Relaxed surfaces of KFSe2Hf4Si4P2Cu2 (I4/mmm)

Miller indices refer to the conventional cell with roughly a = 3.5 Å, c = 44.7 Å. A slab's termination, or an adsorbate's site, needn't be the most stable one. Unless it was free, the lattice is the bulk crystal's, which may come from another functional.

A (001) slab (2 Cu, 1 F, 4 Hf, 1 K, 2 P, 2 Se and 4 Si atoms), relaxed in r2SCAN+rVV10 with the first 9 atoms held:
16
Lattice="3.5314 0 0 0 3.5314 0 0 0 34.896" pbc="T T F"
Hf 0 0 12.295
Si 1.766 0 14.417
Si 0 1.766 14.417
Hf 1.766 1.766 16.559
P 0 0 17.501
Cu 1.766 0 19.128
Cu 0 1.766 19.128
P 1.766 1.766 20.755
Hf 0 0 21.697
K 1.766 1.766 7.783
F 0 0 7.88
Se 1.766 1.766 11.141
Si 1.766 0 23.838
Si 0 1.766 23.838
Hf 1.766 1.766 25.959
Se 0 0 27.13

A (116) slab (10 Cu, 5 F, 20 Hf, 5 K, 10 P, 10 Se and 20 Si atoms), relaxed in r2SCAN+rVV10 with the first 28 atoms held:
80
Lattice="4.9942 0 0 0 23.9005 0 0 0 27.8753" pbc="T T F"
Hf 2.497 5.989 11.947
P 0 6.883 12.242
Si 1.249 3.563 12.461
Si 3.746 3.563 12.461
Hf 0 15.7 12.523
Se 0 0.06 12.62
Se 2.497 16.796 12.884
Hf 2.497 1.157 12.982
Si 1.249 13.293 13.043
Si 3.746 13.293 13.043
P 2.497 9.973 13.262
Hf 0 10.868 13.557
Cu 1.249 8.037 13.938
Cu 3.746 8.037 13.938
F 0 19.987 13.938
K 2.497 19.987 13.938
Hf 0 5.206 14.318
P 2.497 6.1 14.613
Si 1.249 2.78 14.832
Si 3.746 2.78 14.832
Hf 2.497 14.917 14.894
Se 2.497 23.178 14.991
Se 0 16.014 15.256
Hf 0 0.374 15.353
Si 1.249 12.511 15.414
Si 3.746 12.511 15.414
P 0 9.191 15.633
Hf 2.497 10.085 15.928
Se 2.497 17.74 7.458
Hf 0 17.295 8.103
F 0 19.366 8.156
Si 1.263 14.761 8.298
Si 3.731 14.761 8.298
P 2.497 11.445 8.467
K 2.497 20.583 8.781
Hf 0 12.316 8.895
Cu 1.253 9.585 9.181
Cu 3.741 9.585 9.181
P 2.497 7.643 9.649
Hf 0 6.811 9.777
Si 1.237 4.337 10.062
Si 3.757 4.337 10.062
Hf 2.497 16.407 10.15
Se 2.497 0.871 10.248
Si 1.238 14.057 10.639
Si 3.756 14.057 10.639
Se 0 17.655 10.644
Hf 0 1.967 10.681
P 0 10.711 10.889
Hf 2.497 11.611 11.181
F 2.497 20.521 11.23
Cu 1.271 8.797 11.557
Cu 3.723 8.797 11.557
K 0 20.829 11.63
K 0 19.145 16.245
Cu 1.271 7.276 16.318
Cu 3.723 7.276 16.318
F 2.497 19.453 16.645
Hf 2.497 4.463 16.695
P 0 5.363 16.987
Si 1.238 2.017 17.237
Si 3.756 2.017 17.237
Hf 0 14.107 17.194
Se 0 22.319 17.231
Se 2.497 15.203 17.627
Hf 2.497 23.567 17.726
Si 1.237 11.737 17.814
Si 3.757 11.737 17.814
Hf 0 9.262 18.098
P 2.497 8.431 18.227
Cu 1.253 6.489 18.694
Cu 3.741 6.489 18.694
Hf 0 3.758 18.981
K 2.497 19.392 19.094
P 2.497 4.628 19.408
Si 1.263 1.313 19.577
Si 3.731 1.313 19.577
F 0 20.608 19.72
Hf 0 22.68 19.773
Se 2.497 22.235 20.417

A (112) slab (10 Cu, 5 F, 20 Hf, 5 K, 10 P, 10 Se and 20 Si atoms), relaxed in r2SCAN+rVV10 with the first 28 atoms held:
80
Lattice="4.9942 0 0 0 22.8331 0 0 0 27.6147" pbc="T T F"
Se 0 2.794 11.693
Hf 2.497 3.942 11.819
Si 1.249 15.553 11.84
Si 3.746 15.553 11.84
Hf 0 8.18 12.285
P 2.497 9.117 12.388
P 0 12.351 12.744
Hf 2.497 13.287 12.847
Si 1.249 5.914 13.292
Si 3.746 5.914 13.292
Hf 0 17.526 13.314
Se 2.497 18.674 13.44
Cu 1.249 10.597 13.807
Cu 3.746 10.597 13.807
F 0 22.014 13.807
K 2.497 22.014 13.807
Se 2.497 2.521 14.175
Hf 0 3.668 14.301
Si 1.249 15.28 14.323
Si 3.746 15.28 14.323
Hf 2.497 7.907 14.767
P 0 8.843 14.87
P 2.497 12.078 15.226
Hf 0 13.014 15.329
Si 1.249 5.641 15.774
Si 3.746 5.641 15.774
Hf 2.497 17.253 15.796
Se 0 18.401 15.922
P 0 12.922 7.741
Se 2.497 18.57 7.911
Hf 2.497 13.654 8.103
F 0 20.278 8.271
Si 1.244 6.509 8.386
Si 3.75 6.509 8.386
Hf 0 18.245 8.63
K 2.497 21.632 8.624
Cu 1.249 11.185 8.794
Cu 3.745 11.185 8.794
Se 2.497 3.068 9.225
Si 1.238 15.818 9.317
Si 3.756 15.818 9.317
Hf 0 4.265 9.405
P 0 9.449 9.71
Hf 2.497 8.513 9.83
P 2.497 12.578 10.319
Hf 0 13.536 10.401
Si 1.248 6.215 10.789
Si 3.746 6.215 10.789
Hf 2.497 17.748 10.839
Se 0 19.034 11.063
F 2.497 21.928 11.054
Cu 1.227 10.833 11.322
Cu 3.767 10.833 11.322
K 0 22.349 11.375
K 0 21.679 16.24
Cu 1.227 10.361 16.292
Cu 3.767 10.361 16.292
Se 0 2.161 16.552
F 2.497 22.099 16.56
Hf 2.497 3.446 16.776
Si 1.248 14.979 16.825
Si 3.746 14.979 16.825
Hf 0 7.658 17.213
P 2.497 8.616 17.296
Hf 2.497 12.681 17.785
P 0 11.745 17.905
Hf 0 16.93 18.21
Si 1.238 5.377 18.298
Si 3.756 5.377 18.298
Se 2.497 18.127 18.39
Cu 1.249 10.01 18.821
Cu 3.745 10.01 18.821
Hf 0 2.95 18.985
K 2.497 22.396 18.991
Si 1.244 14.686 19.229
Si 3.75 14.686 19.229
F 0 0.916 19.344
Hf 2.497 7.54 19.511
Se 2.497 2.625 19.704
P 0 8.273 19.874

A (118) slab (10 Cu, 5 F, 20 Hf, 5 K, 10 P, 10 Se and 20 Si atoms), relaxed in r2SCAN+rVV10 with the first 28 atoms held:
80
Lattice="4.9942 0 0 2.4971 24.7969 0 0 0 26.5208" pbc="T T F"
Si 1.249 2.554 11.129
Si 3.746 2.554 11.129
P 4.994 5.88 11.229
Hf 2.497 0.109 11.417
F 2.497 19.768 11.884
K 4.994 19.768 11.884
Hf 4.994 14.629 12.351
P 2.497 8.858 12.54
Si 1.249 12.184 12.639
Si 3.746 12.184 12.639
Se 2.497 15.686 12.816
Hf 4.994 9.72 12.919
Cu 1.249 6.866 13.027
Cu 3.746 6.866 13.027
Hf 4.994 4.012 13.135
Se 4.994 22.843 13.238
Si 1.249 1.548 13.415
Si 3.746 1.548 13.415
P 2.497 4.874 13.514
Hf 2.497 23.9 13.703
K 2.497 18.762 14.17
F 4.994 18.762 14.17
Hf 2.497 13.624 14.637
P 4.994 7.853 14.825
Si 1.249 11.178 14.925
Si 3.746 11.178 14.925
Se 4.994 14.68 15.102
Hf 2.497 8.715 15.205
Se 2.497 17.239 7.59
P 2.497 10.8 7.907
Si 3.733 14.132 8.06
Si 6.255 14.132 8.06
Hf 4.994 16.682 8.143
Cu 1.253 8.876 8.438
Cu 3.741 8.876 8.438
Hf 4.994 11.627 8.414
F 4.994 18.738 8.508
Se 2.497 0.105 8.695
P 2.497 6.899 8.715
Si 1.236 3.555 8.816
Si 3.758 3.555 8.816
Hf 4.994 6.05 8.766
Hf 4.994 1.127 9.214
K 2.497 19.898 9.302
Hf 2.497 15.568 10.064
P 4.994 9.829 10.243
Si 3.756 13.184 10.316
Si 6.233 13.184 10.316
Hf 2.497 10.694 10.623
Cu 1.27 7.859 10.729
Cu 3.724 7.859 10.729
Se 4.994 16.755 10.706
Hf 2.497 5.046 10.83
Se 2.497 23.818 10.964
Cu 1.272 5.881 15.325
Cu 3.722 5.881 15.325
Hf 2.497 3.045 15.431
Se 2.497 21.777 15.387
Si 1.237 0.559 15.737
Si 3.757 0.559 15.737
P 4.994 3.913 15.807
Hf 4.994 22.978 16.005
Hf 4.994 12.6 16.847
K 4.994 18.749 16.759
Si 1.237 10.176 17.238
Si 3.757 10.176 17.238
P 2.497 6.846 17.337
Hf 4.994 7.687 17.286
Se 2.497 13.609 17.381
Hf 4.994 2.123 17.64
Cu 1.253 4.869 17.615
Cu 3.741 4.869 17.615
F 2.497 19.814 17.674
Hf 2.497 21.878 17.953
Si 3.759 24.425 18.001
Si 6.23 24.425 18.001
P 2.497 2.947 18.147
F 4.994 16.98 18.433
Se 4.994 21.372 18.537
K 2.497 16.699 18.8

A (114) slab (10 Cu, 5 F, 20 Hf, 5 K, 10 P, 10 Se and 20 Si atoms), relaxed in r2SCAN+rVV10 with the first 28 atoms held:
80
Lattice="4.9942 0 0 2.4971 23.2392 0 0 0 27.5047" pbc="T T F"
Si 1.249 5.677 11.645
Si 3.746 5.677 11.645
P 2.497 12.135 11.788
Hf 4.994 13.055 11.99
Se 4.994 2.208 12.16
Hf 2.497 3.336 12.408
Cu 1.249 10.278 12.658
Cu 3.746 10.278 12.658
Hf 2.497 17.22 12.907
Se 4.994 18.348 13.155
Hf 4.994 7.501 13.325
P 2.497 8.421 13.527
Si 3.746 14.879 13.67
Si 6.243 14.879 13.67
F 2.497 21.629 13.877
K 4.994 21.629 13.877
Si 1.249 5.14 14.084
Si 3.746 5.14 14.084
P 4.994 11.599 14.227
Hf 2.497 12.519 14.429
Se 2.497 1.672 14.599
Hf 4.994 2.799 14.847
Cu 1.249 9.741 15.096
Cu 3.746 9.741 15.096
Hf 4.994 16.683 15.345
Se 2.497 17.811 15.594
Hf 2.497 6.964 15.764
P 4.994 7.884 15.966
Se 4.994 18.785 7.675
Cu 1.261 11.244 7.978
Cu 3.733 11.244 7.978
F 2.497 20.477 8.209
P 2.497 9.353 8.306
Hf 2.497 18.408 8.358
Hf 4.994 8.587 8.663
K 4.994 21.75 8.696
Si 3.757 15.908 8.779
Si 6.232 15.908 8.779
P 4.994 12.749 9.118
Si 1.24 6.195 9.178
Si 3.754 6.195 9.178
Hf 2.497 13.564 9.595
Se 2.497 2.775 9.712
Hf 4.994 3.899 10.045
Cu 1.243 10.807 10.294
Cu 3.751 10.807 10.294
Hf 4.994 17.707 10.48
Hf 2.497 8.061 10.898
Se 2.497 18.993 10.854
P 4.994 8.943 11.121
F 4.994 21.907 11.139
Si 3.737 15.415 11.193
Si 6.251 15.415 11.193
K 2.497 22.238 11.499
Si 3.737 14.318 16.138
Si 6.251 14.318 16.138
K 2.497 21.016 16.255
Si 1.24 4.594 16.547
Si 3.755 4.594 16.547
P 2.497 11.022 16.6
F 4.994 21.373 16.613
Se 4.994 1.02 16.897
Hf 4.994 11.941 16.861
Hf 2.497 2.302 17.269
Cu 1.244 9.148 17.686
Cu 3.75 9.148 17.686
Hf 2.497 16.114 17.715
Se 4.994 17.256 18.036
Hf 4.994 6.464 18.119
P 2.497 7.3 18.472
Si 3.735 13.824 18.58
Si 6.254 13.824 18.58
Si 1.263 4.11 18.947
Si 3.732 4.11 18.947
Hf 2.497 11.384 19.021
K 4.994 21.505 19.057
P 4.994 10.575 19.164
Hf 4.994 1.613 19.393
F 2.497 22.784 19.533
Se 2.497 1.234 20.085

A (114) slab (10 Cu, 5 F, 20 Hf, 5 K, 10 P, 10 Se and 20 Si atoms), relaxed in r2SCAN+rVV10 with the first 30 atoms held:
80
Lattice="4.9942 0 0 2.4971 23.2392 0 0 0 27.7538" pbc="T T F"
Si 1.249 4.603 11.645
Si 3.746 4.603 11.645
P 2.497 11.062 11.788
Hf 4.994 11.982 11.99
Se 4.994 1.135 12.16
Hf 2.497 2.263 12.408
Cu 1.249 9.205 12.658
Cu 3.746 9.205 12.658
Hf 2.497 16.147 12.907
Se 4.994 17.274 13.155
Hf 4.994 6.427 13.325
P 2.497 7.347 13.527
Si 3.746 13.806 13.67
Si 6.243 13.806 13.67
F 2.497 20.556 13.877
K 4.994 20.556 13.877
Si 1.249 4.067 14.084
Si 3.746 4.067 14.084
P 4.994 10.525 14.227
Hf 2.497 11.445 14.429
Se 2.497 0.598 14.599
Hf 4.994 1.726 14.847
Cu 1.249 8.668 15.096
Cu 3.746 8.668 15.096
Hf 4.994 15.61 15.345
Se 2.497 16.738 15.594
Hf 2.497 5.891 15.764
P 4.994 6.811 15.966
Si 3.746 13.269 16.109
Si 6.243 13.269 16.109
Se 4.989 17.727 7.67
Cu 1.446 10.194 8.117
F 2.49 19.416 8.222
P 2.519 8.258 8.372
Hf 2.491 17.347 8.362
Hf 5.012 7.495 8.706
K 5.01 20.695 8.698
Si 3.752 14.845 8.796
Si 6.224 14.847 8.802
Si 1.236 5.098 9.187
Si 3.75 5.11 9.188
P 4.986 11.615 9.167
Hf 2.492 12.509 9.63
Se 2.495 1.689 9.716
Cu 3.614 9.766 9.924
Hf 4.991 2.818 10.051
Cu 1.098 9.785 10.366
Hf 4.992 16.649 10.483
Hf 2.474 6.987 10.894
Se 2.495 17.93 10.859
P 4.965 7.893 11.136
F 4.999 20.824 11.142
Si 3.737 14.352 11.202
Si 6.251 14.354 11.204
K 2.502 21.169 11.5
K 2.493 19.943 16.254
Si 1.241 3.519 16.55
Si 3.754 3.521 16.552
P 2.526 9.98 16.618
F 4.99 20.288 16.612
Hf 5.017 10.886 16.86
Se 2.499 23.182 16.895
Hf 2.499 1.224 17.271
Cu 1.399 8.088 17.388
Hf 2.501 15.055 17.703
Cu 3.878 8.107 17.83
Se 4.997 16.183 18.038
Hf 5 5.364 18.124
P 2.505 6.258 18.587
Si 3.741 12.763 18.566
Si 6.256 12.775 18.567
Si 1.267 3.026 18.952
Si 3.74 3.028 18.957
Hf 2.479 10.378 19.048
K 4.979 20.417 19.056
Hf 5 0.526 19.392
P 4.972 9.615 19.381
F 2.504 21.696 19.531
Cu 1.052 7.679 19.636
Se 2.502 0.145 20.084

A (110) slab (10 Cu, 5 F, 20 Hf, 5 K, 10 P, 10 Se and 20 Si atoms), relaxed in r2SCAN+rVV10 with the first 22 atoms held:
80
Lattice="4.9942 0 0 -2.4971 22.6962 0 0 0 28.0455" pbc="T T F"
Si 1.249 6.637 12.774
Si 3.746 6.637 12.774
Cu -1.249 11.348 12.774
Cu 1.249 11.348 12.774
Si -1.249 16.059 12.774
Si 1.249 16.059 12.774
K 0 0 14.023
F 2.497 0 14.023
Se 0 3.36 14.023
Hf 2.497 4.515 14.023
Hf 0 8.779 14.023
P 2.497 9.721 14.023
P 0 12.975 14.023
Hf 2.497 13.917 14.023
Hf 0 18.181 14.023
Se 2.497 19.336 14.023
Si 1.249 6.637 15.271
Si 3.746 6.637 15.271
Cu -1.249 11.348 15.271
Cu 1.249 11.348 15.271
Si -1.249 16.059 15.271
Si 1.249 16.059 15.271
Si -1.244 16.003 7.824
Si 1.244 16.003 7.824
Cu 1.255 11.271 7.972
Cu 3.74 11.271 7.972
Se 0 4.021 8.552
F 2.497 2.301 8.723
P 2.497 9.523 8.729
P 0 12.988 8.735
K 0 0.899 8.906
Hf 2.497 13.871 9.046
Se 2.497 19.334 9.032
Hf 0 18.114 9.09
Hf 0 8.848 9.212
Hf 2.497 4.288 9.285
Si 1.26 6.633 10.216
Si 3.734 6.633 10.216
Cu -1.245 11.323 10.342
Cu 1.245 11.323 10.342
Si -1.245 16.031 10.253
Si 1.245 16.031 10.253
F 0 0.371 11.295
Hf 0 4.555 11.534
Hf 2.497 8.785 11.54
P 2.497 12.954 11.497
Hf 0 13.885 11.509
Hf 2.497 18.184 11.501
Se 0 19.321 11.535
Se 2.497 3.265 11.627
P 0 9.686 11.559
K 0 22.619 11.57
Se 0 19.436 16.42
K 2.497 0.074 16.477
Se 2.497 3.369 16.502
Hf 0 4.502 16.542
P 0 9.788 16.539
P 2.497 12.964 16.463
Hf 0 13.905 16.497
Hf 2.497 18.146 16.504
Hf 2.497 8.824 16.551
F 2.497 22.322 16.749
Si 1.251 6.661 17.783
Si 3.744 6.661 17.783
Si -1.241 16.067 17.811
Si 1.241 16.067 17.811
Cu -1.247 11.371 17.927
Cu 1.247 11.371 17.927
Hf 2.497 13.817 18.773
Hf 0 18.397 18.757
Hf 2.497 4.57 18.949
Hf 0 8.835 18.948
Se 0 3.345 19.008
P 2.497 9.747 19.118
P 0 13.072 19.068
K 2.497 21.782 19.137
F 0 20.382 19.325
Se 2.497 18.662 19.496
Si 1.254 6.686 20.201
Si 3.74 6.686 20.201

A (110) slab (10 Cu, 5 F, 20 Hf, 5 K, 10 P, 10 Se and 20 Si atoms), relaxed in r2SCAN+rVV10 with the first 22 atoms held:
80
Lattice="4.9942 0 0 -2.4971 22.6962 0 0 0 28.0455" pbc="T T F"
Si 1.249 6.637 12.774
Si 3.746 6.637 12.774
Cu -1.249 11.348 12.774
Cu 1.249 11.348 12.774
Si -1.249 16.059 12.774
Si 1.249 16.059 12.774
K 0 0 14.023
F 2.497 0 14.023
Se 0 3.36 14.023
Hf 2.497 4.515 14.023
Hf 0 8.779 14.023
P 2.497 9.721 14.023
P 0 12.975 14.023
Hf 2.497 13.917 14.023
Hf 0 18.181 14.023
Se 2.497 19.336 14.023
Si 1.249 6.637 15.271
Si 3.746 6.637 15.271
Cu -1.249 11.348 15.271
Cu 1.249 11.348 15.271
Si -1.249 16.059 15.271
Si 1.249 16.059 15.271
Si -1.239 16.043 7.833
Si 1.247 16.049 7.838
Cu 1.438 11.322 8.102
Se -0.003 4.009 8.561
F 2.495 2.295 8.725
P 2.517 9.494 8.77
P -0.006 12.916 8.827
K 0 0.884 8.907
Se 2.505 19.374 9.049
Hf 2.501 13.91 9.081
Hf 0.008 18.149 9.097
Hf 0.015 8.824 9.25
Hf 2.494 4.281 9.29
Cu 3.618 11.28 9.976
Si 1.253 6.615 10.231
Si 3.733 6.62 10.227
Si -1.237 16.048 10.256
Si 1.255 16.052 10.258
Cu 1.098 11.368 10.397
F -0.001 0.38 11.301
Hf -0.003 4.544 11.544
Hf 2.475 8.783 11.535
P 2.513 12.911 11.487
Hf 0.016 13.888 11.496
Hf 2.502 18.199 11.51
Se 0.004 19.334 11.549
Se 2.495 3.26 11.631
P -0.027 9.7 11.569
K -0.001 22.626 11.57
Se 0.002 19.436 16.415
K 2.498 0.07 16.476
Se 2.493 3.362 16.497
Hf -0.005 4.497 16.535
Hf 2.481 8.808 16.549
P 2.524 12.996 16.477
Hf 0.023 13.913 16.51
Hf 2.5 18.152 16.502
P -0.016 9.785 16.559
F 2.498 22.316 16.745
Cu 1.399 11.328 17.648
Si 1.242 6.645 17.787
Si 3.734 6.648 17.79
Si -1.236 16.076 17.818
Si 1.244 16.081 17.814
Cu -1.121 11.416 18.07
Hf 2.482 13.873 18.796
Hf 0.003 18.415 18.755
Hf 2.489 4.547 18.948
Se -0.008 3.323 18.996
Hf -0.003 8.786 18.965
K 2.497 21.813 19.139
P 2.503 9.78 19.219
P -0.02 13.203 19.276
F 0.002 20.401 19.321
Se 2.5 18.687 19.485
Cu 1.059 11.374 19.944
Si 1.25 6.647 20.207
Si 3.736 6.654 20.213

A (107) slab (8 Cu, 4 F, 16 Hf, 4 K, 8 P, 8 Se and 16 Si atoms), relaxed in r2SCAN+rVV10 with the first 23 atoms held:
64
Lattice="3.5314 0 0 -1.7657 25.8435 0 0 0 27.9711" pbc="T T F"
Hf 0 7.71 11.982
Si 1.766 15.793 12.362
Se 1.766 19.515 12.378
F 0 23.31 12.435
Se 0 1.262 12.491
Si 0 4.984 12.508
Hf 1.766 13.067 12.888
Cu 1.766 9.966 13.21
Hf 0 17.656 13.377
Si 0 14.948 13.913
P 1.766 7.693 13.983
P 0 11.395 13.988
K 1.766 22.466 13.986
Si 1.766 4.14 14.058
Hf 1.766 1.432 14.594
Cu 0 9.122 14.761
Hf 0 6.021 15.083
Si 1.766 14.104 15.463
Se 1.766 17.826 15.48
F 0 21.621 15.536
Si 0 3.295 15.609
Se 1.766 25.417 15.593
Hf 1.766 11.378 15.99
Si 1.766 7.474 7.801
P 1.766 11.274 7.79
K 0 0.011 7.915
Hf 1.766 4.953 8.557
Cu 0 12.457 8.605
Hf 0 9.516 8.858
Se 1.766 20.835 9.097
Si 1.766 17.234 9.151
F 0 24.989 9.18
Se 0 3.006 9.268
Si 0 6.793 9.357
Hf 1.766 14.69 9.899
Cu 1.766 11.627 10.149
Hf 0 19.32 10.211
Si 0 16.627 10.739
P 1.766 9.352 10.833
K 1.766 23.807 10.773
P 0 13.08 10.881
Si 1.766 5.854 11.001
Hf 1.766 3.134 11.492
Cu 0 10.778 11.668
Cu 1.766 8.285 16.295
Hf 0 16.106 16.672
Si 0 13.233 16.981
P 1.766 5.973 17.075
P 0 9.699 17.126
K 1.766 20.845 17.076
Si 1.766 2.435 17.229
F 0 17.806 17.726
Hf 0 25.563 17.744
Cu 0 7.417 17.811
Hf 0 4.366 18.077
Si 1.766 12.181 18.63
Si 0 1.815 18.821
Se 1.766 23.989 18.775
Se 1.766 15.868 18.975
Hf 1.766 9.479 19.096
Cu 1.766 6.541 19.358
Hf 0 14.024 19.488
P 0 7.704 20.175
Si 0 11.469 20.188

A (217) slab (14 Cu, 7 F, 28 Hf, 7 K, 14 P, 14 Se and 28 Si atoms), relaxed in r2SCAN+rVV10 with the first 40 atoms held:
112
Lattice="7.8965 0 0 0.7897 23.3596 0 0 0 26.1129" pbc="T T F"
Hf 7.897 12.267 11.109
Cu 6.317 14.95 11.269
Hf 5.528 7.937 11.351
Si 3.948 10.185 11.616
K 3.159 3.363 11.652
P 2.369 13.369 11.654
P 4.738 16.717 11.651
Si 3.159 19.901 11.688
Cu 0.79 15.137 12.036
Hf 1.579 22.15 11.953
Hf 7.107 17.819 12.195
Se 3.159 0.099 12.447
F 5.528 3.55 12.419
Se 7.897 7.002 12.391
Si 6.317 10.372 12.383
Si 5.528 20.088 12.455
Hf 4.738 12.641 12.644
Cu 3.159 15.323 12.803
Hf 2.369 8.311 12.885
K 7.897 3.737 13.187
Si 0.79 10.559 13.151
P 7.107 13.743 13.188
P 1.579 17.091 13.185
Si 7.897 20.275 13.223
Hf 6.317 22.523 13.488
Cu 5.528 15.51 13.57
Hf 3.948 18.193 13.73
Se 4.738 7.376 13.926
Si 3.159 10.746 13.918
Se 7.897 0.472 13.982
F 2.369 3.924 13.954
Si 2.369 20.462 13.99
Hf 1.579 13.014 14.178
Cu 7.897 15.697 14.337
Hf 7.107 8.684 14.42
K 4.738 4.111 14.721
Si 5.528 10.933 14.685
P 3.948 14.116 14.722
P 6.317 17.465 14.72
Si 4.738 20.648 14.757
Se 6.65 20.702 6.782
Se 1.801 6.08 7.669
Si 7.997 9.404 7.825
Si 7.198 18.784 7.902
F 7.867 23.333 7.99
Hf 6.476 11.597 8.218
Cu 4.837 14.222 8.362
P 3.374 15.886 8.408
K 1.71 2.603 8.544
Si 2.381 9.484 8.524
P 0.844 12.639 8.517
Hf 3.843 7.2 8.581
Si 1.544 19.191 8.7
Hf 7.976 21.578 8.847
Cu 7.192 14.312 8.991
Se 6.264 6.391 9.18
Si 4.723 9.703 9.212
Hf 5.514 17.043 9.244
Cu 1.684 14.7 9.336
F 3.919 2.526 9.43
Si 3.908 19.352 9.38
Se 2.498 22.699 9.448
Hf 0.769 7.543 9.733
Hf 3.105 11.943 9.652
K 6.23 3.009 10.019
P 7.916 16.259 10.013
Si 7.124 9.804 10.063
P 5.519 12.974 10.112
Si 6.344 19.539 10.096
Cu 3.873 14.789 10.542
Hf 4.703 21.768 10.484
Hf 2.377 17.393 10.61
F 0.736 3.285 10.789
Si 1.588 9.983 10.843
Si 0.793 19.709 10.918
Se 7.057 23.106 10.934
Se 3.145 6.599 10.974
Hf 3.13 22.837 15.028
Cu 2.354 15.875 15.106
Hf 0.787 18.517 15.256
Si 7.868 11.181 15.455
Si 7.085 20.784 15.526
Se 4.768 0.944 15.554
Se 1.658 7.741 15.551
Hf 6.31 13.463 15.779
Cu 4.781 16.066 15.837
Hf 4.013 9.118 15.896
F 6.88 3.832 16.149
K 1.346 4.436 16.089
P 3.182 17.85 16.178
Si 1.577 20.949 16.282
Si 2.379 11.319 16.398
P 0.784 14.525 16.4
Hf 7.907 23.105 16.409
Hf 5.575 18.882 16.753
Cu 7.034 16.185 16.912
Se 6.273 8.033 16.99
Si 4.758 11.502 17.017
Hf 3.223 13.87 17.079
Si 3.966 21.099 17.206
Hf 0.56 9.5 17.277
Se 1.429 0.958 17.382
Cu 1.528 16.449 17.45
Si 7.119 11.711 17.721
Si 6.346 21.417 17.845
Hf 3.921 0.189 17.851
P 5.334 15.02 17.917
P 7.871 18.196 17.854
Cu 3.857 16.71 18.076
Hf 2.284 19.076 18.108
K 6.559 3.068 18.398
F 4.658 1.523 19.127
